Relaxed structures: I4/mmm Sr2ZnN2(110) on P63mc ZnO(10-10)

2 cells of Sr2ZnN2(110) on 4 of ZnO(10-10), with [1-10] along [0001]; the film is strained by +1.1% and −4.2% in the plane and +0.9% along its normal. The learned potential PET-MAD placed the film on the substrate, for up to three pairs of terminations. DFT then relaxed up to 6 Å on each side of the interface, with the rest of the substrate held and the rest of the film rigid, and the same atoms of each slab alone.

The interface (36 N, 64 O, 36 Sr and 82 Zn atoms), relaxed in r2SCAN+rVV10:
218
Lattice="0 5.2019 0 -12.9282 0 0 0 0 57.6" pbc="T T F"
O -11.315 3.217 6.591
O -8.083 3.217 6.591
O -4.851 3.217 6.591
O -1.619 3.217 6.591
Zn -11.319 5.027 6.915
Zn -8.087 5.027 6.915
Zn -4.855 5.027 6.915
Zn -1.623 5.027 6.915
Zn -9.699 2.608 7.393
Zn -6.467 2.608 7.393
Zn -3.235 2.608 7.393
Zn -0.003 2.608 7.393
O -9.703 0.644 7.52
O -6.471 0.644 7.52
O -3.239 0.644 7.52
O -0.007 0.644 7.52
O -9.697 3.235 9.35
O -6.465 3.235 9.35
O -3.233 3.235 9.35
O -0.001 3.235 9.35
Zn -9.698 5.194 9.422
Zn -6.465 5.194 9.422
Zn -3.233 5.194 9.422
Zn -0.002 5.194 9.422
O -11.313 0.644 10.299
O -8.081 0.644 10.299
O -4.849 0.644 10.299
O -1.617 0.644 10.299
Zn -11.313 2.624 10.267
Zn -8.081 2.624 10.267
Zn -4.849 2.624 10.267
Zn -1.617 2.624 10.267
Zn -11.312 0.002 12.153
Zn -8.08 0.002 12.153
Zn -4.848 0.002 12.153
Zn -1.616 0.002 12.153
O -11.312 3.228 12.153
O -8.08 3.228 12.153
O -4.848 3.228 12.153
O -1.616 3.228 12.153
O -9.696 0.627 13.086
O -6.464 0.627 13.086
O -3.232 0.627 13.086
O 0 0.627 13.086
Zn -9.696 2.603 13.086
Zn -6.464 2.603 13.086
Zn -3.232 2.603 13.086
Zn 0 2.603 13.086
Zn -9.696 0.002 14.952
Zn -6.464 0.002 14.952
Zn -3.232 0.002 14.952
Zn 0 0.002 14.952
O -9.696 3.228 14.952
O -6.464 3.228 14.952
O -3.232 3.228 14.952
O 0 3.228 14.952
O -11.312 0.627 15.885
O -8.08 0.627 15.885
O -4.848 0.627 15.885
O -1.616 0.627 15.885
Zn -11.312 2.603 15.885
Zn -8.08 2.603 15.885
Zn -4.848 2.603 15.885
Zn -1.616 2.603 15.885
Zn -11.312 0.002 17.751
Zn -8.08 0.002 17.751
Zn -4.848 0.002 17.751
Zn -1.616 0.002 17.751
O -11.312 3.228 17.751
O -8.08 3.228 17.751
O -4.848 3.228 17.751
O -1.616 3.228 17.751
O -9.696 0.627 18.684
O -6.464 0.627 18.684
O -3.232 0.627 18.684
O 0 0.627 18.684
Zn -9.696 2.603 18.684
Zn -6.464 2.603 18.684
Zn -3.232 2.603 18.684
Zn 0 2.603 18.684
Zn -9.696 0.002 20.55
Zn -6.464 0.002 20.55
Zn -3.232 0.002 20.55
Zn 0 0.002 20.55
O -9.696 3.228 20.55
O -6.464 3.228 20.55
O -3.232 3.228 20.55
O 0 3.228 20.55
O -11.312 0.627 21.483
O -8.08 0.627 21.483
O -4.848 0.627 21.483
O -1.616 0.627 21.483
Zn -11.312 2.603 21.483
Zn -8.08 2.603 21.483
Zn -4.848 2.603 21.483
Zn -1.616 2.603 21.483
Zn -11.34 0.029 23.338
Zn -1.585 0.03 23.339
Zn -8.092 5.145 23.322
Zn -4.833 5.146 23.321
O -8.049 3.17 23.373
O -4.874 3.171 23.374
O -11.285 3.257 23.355
O -1.639 3.258 23.355
O -6.462 0.5 24.235
O -9.701 0.624 24.215
O -3.225 0.626 24.214
O -12.927 0.746 24.228
Zn -6.461 2.459 24.314
Zn -9.686 2.595 24.3
Zn -3.237 2.597 24.301
Zn -12.926 2.712 24.285
Zn -6.46 4.838 26.004
Zn -9.796 0.02 26.057
Zn -3.13 0.022 26.056
O -12.924 3.547 26.098
Zn -12.926 0.359 26.165
O -9.57 3.197 26.186
O -3.346 3.202 26.188
O -6.457 2.863 26.283
O -8.069 0.202 26.892
O -4.855 0.205 26.898
O -11.278 1.009 26.947
O -1.647 1.007 26.947
Zn -8.108 2.101 27.093
Zn -4.804 2.107 27.097
Zn -11.296 3.052 27.067
Zn -1.622 3.051 27.071
Sr -8.538 4.306 29.01
Sr -4.358 4.314 29.014
N -11.099 3.808 29.086
N -1.798 3.8 29.09
Zn -12.912 3.913 29.137
N -8.264 1.833 29.248
Sr -10.789 1.308 29.274
Sr -2.105 1.3 29.279
Zn -6.448 1.747 29.296
N -4.633 1.843 29.251
Zn -6.444 4.208 31.839
N -1.799 1.425 31.922
Zn -12.906 1.453 31.916
N -11.086 1.458 31.919
Sr -8.476 1.582 31.889
Sr -4.413 1.604 31.891
Sr -2.052 4.046 31.888
Sr -10.837 4.067 31.886
N -8.273 4.209 31.876
N -4.616 4.239 31.876
N -8.264 1.464 34.609
Zn -6.444 1.524 34.61
Sr -2.03 1.503 34.609
Sr -10.858 1.552 34.609
N -4.624 1.597 34.607
Zn -12.908 4.125 34.61
Sr -8.494 4.104 34.609
N -1.8 4.065 34.609
N -11.088 4.198 34.607
Sr -4.394 4.153 34.609
Sr -8.494 1.503 37.349
N -1.8 1.464 37.35
N -11.088 1.597 37.347
Sr -4.394 1.552 37.349
N -8.264 4.065 37.35
Sr -2.03 4.104 37.349
Sr -10.858 4.153 37.349
N -4.624 4.198 37.347
Zn -12.908 1.524 37.35
Zn -6.444 4.125 37.35
N -8.264 1.464 40.09
Zn -6.444 1.524 40.091
Sr -2.03 1.503 40.09
Sr -10.858 1.552 40.09
N -4.624 1.597 40.088
Zn -12.908 4.125 40.091
Sr -8.494 4.104 40.09
N -1.8 4.065 40.09
N -11.088 4.198 40.088
Sr -4.394 4.153 40.09
Zn -12.908 1.524 42.831
Sr -8.494 1.503 42.831
N -1.8 1.464 42.831
N -11.088 1.597 42.829
Sr -4.394 1.552 42.83
N -8.264 4.065 42.831
Zn -6.444 4.125 42.831
Sr -2.03 4.104 42.831
Sr -10.858 4.153 42.83
N -4.624 4.198 42.829
N -8.264 1.464 45.571
Zn -6.444 1.524 45.572
Sr -2.03 1.503 45.571
Sr -10.858 1.552 45.571
N -4.624 1.597 45.569
Zn -12.908 4.125 45.572
Sr -8.494 4.104 45.571
N -1.8 4.065 45.571
N -11.088 4.198 45.569
Sr -4.394 4.153 45.571
Zn -12.915 1.529 48.325
N -11.092 1.546 48.321
Sr -8.49 1.519 48.284
Sr -4.409 1.54 48.284
N -1.812 1.515 48.326
Sr -10.873 4.141 48.284
N -8.276 4.116 48.326
Zn -6.451 4.13 48.325
N -4.628 4.147 48.321
Sr -2.026 4.12 48.284
N -8.275 1.52 50.938
N -4.632 1.535 50.938
N -11.096 4.136 50.938
N -1.811 4.121 50.938
Sr -10.804 1.532 50.994
Zn -6.453 1.529 51.032
Sr -2.098 1.525 50.994
Zn -12.917 4.13 51.032
Sr -8.562 4.126 50.994
Sr -4.34 4.133 50.994

The strained slab of I4/mmm Sr2ZnN2(110) alone (36 N, 36 Sr and 18 Zn atoms), relaxed in r2SCAN+rVV10:
90
Lattice="0 5.2019 0 -12.9282 0 0 0 0 35.84" pbc="T T F"
Sr -10.792 1.547 7.01
Zn -6.441 1.543 6.986
Sr -2.087 1.539 7.014
Zn -12.904 4.144 6.986
Sr -8.551 4.14 7.014
Sr -4.328 4.148 7.012
N -8.265 1.537 7.077
N -4.616 1.549 7.076
N -1.801 4.137 7.077
N -11.08 4.15 7.076
Zn -12.903 1.543 9.685
Sr -8.478 1.532 9.721
N -1.801 1.528 9.691
N -11.078 1.558 9.691
Sr -4.401 1.553 9.721
N -8.265 4.129 9.691
Zn -6.44 4.144 9.685
Sr -2.014 4.133 9.722
Sr -10.865 4.154 9.72
N -4.614 4.158 9.692
N -8.257 1.478 12.439
Zn -6.437 1.538 12.44
Sr -2.023 1.517 12.439
Sr -10.851 1.566 12.439
N -4.617 1.611 12.437
Zn -12.901 4.139 12.44
Sr -8.487 4.118 12.439
N -1.793 4.079 12.439
N -11.081 4.212 12.437
Sr -4.387 4.167 12.439
Zn -12.901 1.538 15.181
Sr -8.487 1.517 15.18
N -1.793 1.478 15.18
N -11.081 1.611 15.178
Sr -4.387 1.566 15.18
N -8.257 4.079 15.18
Zn -6.437 4.139 15.181
Sr -2.023 4.118 15.18
Sr -10.851 4.167 15.18
N -4.617 4.212 15.178
N -8.257 1.478 17.921
Zn -6.437 1.538 17.921
Sr -2.023 1.517 17.92
Sr -10.851 1.566 17.92
N -4.617 1.611 17.918
Zn -12.901 4.139 17.921
Sr -8.487 4.118 17.92
N -1.793 4.079 17.921
N -11.081 4.212 17.918
Sr -4.387 4.167 17.92
Zn -12.901 1.538 20.662
Sr -8.487 1.517 20.661
N -1.793 1.478 20.661
N -11.081 1.611 20.659
Sr -4.387 1.566 20.661
N -8.257 4.079 20.661
Zn -6.437 4.139 20.662
Sr -2.023 4.118 20.661
Sr -10.851 4.167 20.661
N -4.617 4.212 20.659
N -8.257 1.478 23.402
Zn -6.437 1.538 23.402
Sr -2.023 1.517 23.401
Sr -10.851 1.566 23.401
N -4.617 1.611 23.399
Zn -12.901 4.139 23.402
Sr -8.487 4.118 23.401
N -1.793 4.079 23.402
N -11.081 4.212 23.399
Sr -4.387 4.167 23.401
Sr -8.483 1.533 26.115
Sr -4.402 1.554 26.114
Sr -2.019 4.134 26.115
Sr -10.866 4.154 26.114
Zn -12.908 1.543 26.156
N -1.805 1.529 26.157
N -11.085 1.56 26.151
N -8.269 4.13 26.157
Zn -6.444 4.144 26.156
N -4.621 4.161 26.151
Sr -10.797 1.546 28.824
N -8.268 1.534 28.768
N -4.625 1.549 28.768
Sr -2.091 1.539 28.824
Sr -8.555 4.14 28.824
Sr -4.333 4.147 28.824
N -1.804 4.135 28.768
N -11.089 4.15 28.768
Zn -6.446 1.543 28.862
Zn -12.91 4.144 28.862
